Relaxed surfaces of NbBeB (P-6m2)

Miller indices refer to the conventional cell with roughly a = 3.3 Å, c = 3.2 Å. A slab's termination, or an adsorbate's site, needn't be the most stable one. Unless it was free, the lattice is the bulk crystal's, which may come from another functional.

A (10-11) slab (7 B, 7 Be and 7 Nb atoms), relaxed in r2SCAN with the first 9 atoms held:
21
Lattice="3.2706 0 0 1.6353 4.3164 0 0 0 28.3164" pbc="T T F"
Be 1.635 0.609 11.665
Nb 3.271 2.458 12.021
B 1.635 4.306 12.377
Be 1.635 3.067 13.802
Nb 1.635 0.599 14.158
B 3.271 2.448 14.514
Be 3.271 1.208 15.939
Nb 1.635 3.057 16.296
B 1.635 0.589 16.652
Be 3.271 0.063 7.33
Nb 1.635 1.831 7.873
B 3.271 3.693 8.035
Be 3.271 2.479 9.524
Nb 3.271 0.007 9.874
B 1.635 1.845 10.226
Be 3.271 3.674 18.083
Nb 3.271 1.204 18.431
B 1.635 3.048 18.826
Be 1.635 1.822 20.361
Nb 3.271 3.737 20.51
B 3.271 0.994 20.781

A (0001) slab (5 B, 5 Be and 5 Nb atoms), relaxed in r2SCAN with the first 6 atoms held:
15
Lattice="3.2706 0 0 -1.6353 2.8325 0 0 0 29.437" pbc="T T F"
Nb 0 0 12.276
B 1.635 0.944 13.904
Be 0 1.888 13.904
Nb 0 0 15.533
B 1.635 0.944 17.161
Be 0 1.888 17.161
Be 0 1.888 7.304
B 1.635 0.944 7.712
Nb 0 0 8.953
Be 0 1.888 10.645
B 1.635 0.944 10.695
Nb 0 0 18.786
Be 0 1.888 20.422
B 1.635 0.944 20.466
Nb 0 0 21.962

A (11-21) slab (20 B, 20 Be and 20 Nb atoms), relaxed in r2SCAN:
60
Lattice="5.6649 0 0 0 7.2892 0 0 0 29.3946" pbc="T T F"
Be 0.861 5.061 7.405
Be 0.265 3.025 7.479
Nb 2.749 3.598 8.241
Nb 0.134 0.17 8.294
Be 3.862 5.867 8.709
B 4.817 2.231 8.84
B 1.937 5.85 8.787
B 1.033 2.196 8.986
Nb 2.892 0.753 9.595
Nb 0.06 4.388 9.663
B 1.925 2.918 10.318
Be 3.83 2.927 10.317
Be 1.011 6.559 10.322
B 4.785 6.585 10.269
Nb 0.056 1.464 11.049
Nb 2.892 5.108 11.006
B 1.958 0.017 11.769
Be 3.839 0.007 11.761
Be 1.007 3.654 11.802
B 4.78 3.659 11.775
Nb 2.897 2.194 12.507
Nb 0.059 5.848 12.504
Be 1.005 0.743 13.24
B 4.78 0.742 13.239
B 1.953 4.394 13.24
Be 3.837 4.393 13.231
Nb 0.058 2.933 13.972
Nb 2.894 6.575 13.958
B 1.946 1.48 14.699
Be 3.836 1.476 14.699
Be 1.004 5.128 14.695
B 4.778 5.124 14.696
Nb 0.062 0.029 15.436
Nb 2.891 3.671 15.423
Be 1.004 2.211 16.164
B 4.786 2.21 16.154
B 1.947 5.862 16.155
Be 3.837 5.861 16.155
Nb 2.892 0.755 16.89
Nb 0.064 4.41 16.888
B 1.947 2.944 17.619
Be 3.84 2.95 17.592
Be 1.007 6.597 17.633
B 4.79 6.587 17.626
Nb 2.889 5.14 18.346
Nb 0.059 1.496 18.389
B 1.952 0.019 19.125
Be 3.843 0.044 19.073
Be 0.997 3.677 19.078
B 4.758 3.686 19.077
Nb 2.893 2.216 19.731
Nb 0.06 5.851 19.799
B 3.865 4.408 20.409
B 4.77 0.753 20.607
B 1.985 4.373 20.555
Be 1.029 0.737 20.685
Nb 2.966 6.433 21.101
Nb 5.581 3.006 21.154
Be 3.098 3.579 21.915
Be 3.694 1.543 21.989

A (11-22) slab (10 B, 10 Be and 10 Nb atoms), relaxed in r2SCAN:
30
Lattice="4.6158 0 0 0 5.6649 0 0 0 25.1655" pbc="T T F"
Be 2.303 0.957 7.371
B 2.466 4.778 7.498
Nb 4.541 5.642 7.509
Be 1.165 3.753 8.398
B 1.115 1.851 8.529
Nb 3.461 2.834 8.573
Nb 2.29 0.009 9.725
Be 4.601 0.933 9.721
B 0.017 4.709 9.668
B 3.441 1.897 10.848
Nb 1.151 2.834 10.813
Be 3.454 3.783 10.841
Nb 4.584 0.003 12.028
Be 2.285 0.947 12.014
B 2.301 4.726 12.011
Nb 3.45 2.835 13.138
B 1.118 1.893 13.155
Be 1.134 3.78 13.151
Be 4.581 0.95 14.325
B 4.593 4.729 14.317
Nb 2.268 0.002 14.352
Nb 1.129 2.841 15.441
Be 3.433 3.765 15.444
B 3.402 1.877 15.497
Nb 4.574 0.002 16.592
B 2.304 4.683 16.637
Be 2.254 0.921 16.768
B 0.953 1.945 17.668
Nb 3.494 2.809 17.657
Be 1.116 3.789 17.794

A (10-12) slab (10 B, 10 Be and 10 Nb atoms), relaxed in r2SCAN with the first 12 atoms held:
30
Lattice="3.2706 0 0 0 6.5345 0 0 0 28.4277" pbc="T T F"
Nb 1.635 5.703 11.625
Be 1.635 1.617 12.096
B 0 0.798 12.567
Nb 0 3.247 13.037
Be 0 5.696 13.508
B 1.635 4.877 13.979
Nb 1.635 0.791 14.449
Be 1.635 3.24 14.92
B 0 2.422 15.39
Nb 0 4.871 15.861
Be 0 0.785 16.332
B 1.635 6.501 16.802
Nb 0 6.385 7.564
Be 0 2.443 7.743
B 1.635 1.569 8.216
Nb 1.635 4.088 8.848
Be 1.635 0 9.294
B 0 5.692 9.734
Nb 0 1.634 10.192
Be 0 4.063 10.7
B 1.635 3.241 11.133
Nb 1.635 2.415 17.286
Be 1.635 4.868 17.753
B 0 4.013 18.198
Nb 0 6.529 18.702
Be 0 2.388 19.27
B 1.635 1.546 19.495
Nb 1.635 4.082 20.074
Be 1.635 6.481 20.636
B 0 5.408 20.742

A (10-13) slab (11 B, 11 Be and 11 Nb atoms), relaxed in r2SCAN with the first 11 atoms held:
33
Lattice="3.2706 0 0 1.6353 9.1002 0 0 0 25.2557" pbc="T T F"
B 1.635 1.464 10.769
Be 3.271 8.802 11.445
Nb 1.635 3.811 11.614
B 1.635 7.92 11.783
Be 1.635 6.157 12.459
Nb 3.271 1.166 12.628
B 3.271 5.275 12.797
Be 3.271 3.512 13.473
Nb 3.271 7.621 13.642
B 1.635 2.63 13.811
Be 1.635 0.867 14.486
Be 3.271 1.172 7.322
Nb 3.271 5.089 7.714
B 1.635 0.49 7.947
Be 3.271 7.661 8.184
Nb 1.635 2.649 8.643
B 1.635 6.65 8.62
Nb 0 0 9.54
Be 1.635 4.974 9.457
B 3.271 4.099 9.774
Be 3.271 2.329 10.458
Nb 3.271 6.47 10.559
Nb 1.635 4.968 14.662
B 1.635 9.077 14.784
Be 1.635 7.314 15.489
Nb 3.271 2.364 15.7
B 3.271 6.416 15.869
Be 3.271 4.644 16.649
B 1.635 3.813 16.749
Nb 3.27 8.776 16.653
B 3.271 0.936 17.537
Be 1.635 1.997 17.593
Nb 1.635 6.129 17.568
